Relaxed surfaces of Ti3B3N (Cmcm)

Miller indices refer to the conventional cell with roughly a = 3.1 Å, b = 28.0 Å, c = 3.0 Å. A slab's termination, or an adsorbate's site, needn't be the most stable one. Unless it was free, the lattice is the bulk crystal's, which may come from another functional.

A (010) slab (6 B, 2 N and 6 Ti atoms), relaxed in r2SCAN with the first 5 atoms held:
14
Lattice="3.015 0 0 0 3.1789 0 0 0 26.4707" pbc="T T F"
B 2.261 1.589 11.653
Ti 0.754 0 12.525
B 2.261 1.589 13.406
B 0.754 1.589 14.329
Ti 2.261 0 15.074
Ti 0.754 0 7.377
B 2.261 1.589 8.115
B 0.754 1.589 9.011
Ti 2.261 0 9.892
B 0.754 1.589 10.778
Ti 0.754 1.589 17.002
N 2.261 0 17.104
Ti 2.261 0 19.006
N 0.754 1.589 19.129
